Relaxed structures: MgIn2SnAs4

In MgIn2SnAs4, one Mg atom in 5 was replaced by Ag or Bi. All runs used one cell of 40 atoms, in which the atoms and the lattice relaxed.

MgIn2SnAs4 (I-42m), relaxed in r2SCAN (our DFT code):
{"group": "I-42m", "cell": {"a": 6.099, "c": 12.071}, "sites": [["As", "8i", 0.2495, 0.2495, 0.1229], ["In", "4d", 0, 0.5, 0.25], ["Mg", "2a", 0, 0, 0], ["Sn", "2b", 0, 0, 0.5]]}

MgIn2SnAs4 (I-42m), relaxed in PBEsol (our DFT code):
{"group": "I-42m", "cell": {"a": 6.083, "c": 12.036}, "sites": [["As", "8i", 0.2493, 0.2493, 0.1233], ["In", "4d", 0, 0.5, 0.25], ["Mg", "2a", 0, 0, 0], ["Sn", "2b", 0, 0, 0.5]]}

Ag substituting for Mg in MgIn2SnAs4 (I-42m), 1 in 5, relaxed in r2SCAN (our DFT code):
{"group": "I-4", "cell": {"a": 13.648, "c": 12.028}, "sites": [["Ag", "2a", 0, 0, 0], ["As", "8g", 0.0486, 0.3492, 0.6234], ["As", "8g", 0.0495, 0.8519, 0.8804], ["As", "8g", 0.0501, 0.8502, 0.3761], ["As", "8g", 0.0501, 0.35, 0.1229], ["As", "8g", 0.2497, 0.25, 0.3767], ["In", "2c", 0, 0.5, 0.25], ["In", "2d", 0, 0.5, 0.75], ["In", "8g", 0.099, 0.1997, 0.7517], ["In", "8g", 0.1, 0.1988, 0.2484], ["Mg", "8g", 0.1006, 0.7006, 0.4995], ["Sn", "2b", 0, 0, 0.5], ["Sn", "8g", 0.1002, 0.6996, 0.9992]]}

Ag substituting for Mg in MgIn2SnAs4 (I-42m), 1 in 5, relaxed in PBEsol (our DFT code):
{"group": "I-4", "cell": {"a": 13.592, "c": 12.011}, "sites": [["Ag", "2a", 0, 0, 0], ["As", "8g", 0.0488, 0.8541, 0.8804], ["As", "8g", 0.0491, 0.3494, 0.6235], ["As", "8g", 0.0501, 0.3497, 0.1234], ["As", "8g", 0.0501, 0.8498, 0.3759], ["As", "8g", 0.2497, 0.7497, 0.6236], ["In", "2c", 0, 0.5, 0.25], ["In", "2d", 0, 0.5, 0.75], ["In", "8g", 0.0987, 0.1997, 0.7514], ["In", "8g", 0.1003, 0.1985, 0.2488], ["Mg", "8g", 0.1004, 0.7, 0.4995], ["Sn", "2b", 0, 0, 0.5], ["Sn", "8g", 0.1, 0.7008, 0.999]]}

Ag substituting for Mg in MgIn2SnAs4 (I-42m), 1 in 5, relaxed in HSE06 (VASP):
{"group": "I-4", "cell": {"a": 13.612, "c": 12.031}, "sites": [["Ag", "2a", 0, 0, 0], ["As", "8g", 0.049, 0.3495, 0.6232], ["As", "8g", 0.0496, 0.8518, 0.8793], ["As", "8g", 0.0499, 0.3498, 0.1231], ["As", "8g", 0.05, 0.8503, 0.3762], ["As", "8g", 0.2495, 0.7499, 0.123], ["In", "2c", 0, 0.5, 0.25], ["In", "2d", 0, 0.5, 0.75], ["In", "8g", 0.099, 0.1999, 0.7513], ["In", "8g", 0.1004, 0.1989, 0.249], ["Mg", "8g", 0.1006, 0.7004, 0.4996], ["Sn", "2b", 0, 0, 0.5], ["Sn", "8g", 0.0998, 0.7001, 0.9988]]}

Bi substituting for Mg in MgIn2SnAs4 (I-42m), 1 in 5, relaxed in r2SCAN (our DFT code):
{"group": "I-4", "cell": {"a": 13.769, "c": 12.145}, "sites": [["As", "8g", 0.0465, 0.3497, 0.6229], ["As", "8g", 0.05, 0.85, 0.3775], ["As", "8g", 0.0519, 0.3514, 0.1229], ["As", "8g", 0.0534, 0.8375, 0.8665], ["As", "8g", 0.2487, 0.749, 0.1217], ["Bi", "2a", 0, 0, 0], ["In", "2c", 0, 0.5, 0.25], ["In", "2d", 0, 0.5, 0.75], ["In", "8g", 0.0987, 0.2039, 0.2527], ["In", "8g", 0.1043, 0.2017, 0.7466], ["Mg", "8g", 0.1015, 0.7017, 0.5003], ["Sn", "2b", 0, 0, 0.5], ["Sn", "8g", 0.0995, 0.6943, 0.0014]]}

Bi substituting for Mg in MgIn2SnAs4 (I-42m), 1 in 5, relaxed in PBEsol (our DFT code):
{"group": "I-4", "cell": {"a": 13.724, "c": 12.111}, "sites": [["As", "8g", 0.047, 0.3497, 0.6235], ["As", "8g", 0.0499, 0.8497, 0.3774], ["As", "8g", 0.0521, 0.3516, 0.123], ["As", "8g", 0.0532, 0.8382, 0.866], ["As", "8g", 0.2489, 0.2509, 0.378], ["Bi", "2a", 0, 0, 0], ["In", "2c", 0, 0.5, 0.25], ["In", "2d", 0, 0.5, 0.75], ["In", "8g", 0.0985, 0.2041, 0.2526], ["In", "8g", 0.1047, 0.2015, 0.7465], ["Mg", "8g", 0.1011, 0.7016, 0.5007], ["Sn", "2b", 0, 0, 0.5], ["Sn", "8g", 0.0995, 0.6948, 0.0014]]}

Bi substituting for Mg in MgIn2SnAs4 (I-42m), 1 in 5, relaxed in HSE06 (VASP):
{"group": "I-4", "cell": {"a": 13.744, "c": 12.137}, "sites": [["As", "8g", 0.0473, 0.3501, 0.6225], ["As", "8g", 0.0499, 0.8503, 0.3778], ["As", "8g", 0.0514, 0.351, 0.1232], ["As", "8g", 0.0535, 0.8374, 0.8666], ["As", "8g", 0.2486, 0.7493, 0.1215], ["Bi", "2a", 0, 0, 0], ["In", "2c", 0, 0.5, 0.25], ["In", "2d", 0, 0.5, 0.75], ["In", "8g", 0.0988, 0.2037, 0.2532], ["In", "8g", 0.1042, 0.2018, 0.7462], ["Mg", "8g", 0.1013, 0.7013, 0.5], ["Sn", "2b", 0, 0, 0.5], ["Sn", "8g", 0.0995, 0.6949, 0.0017]]}
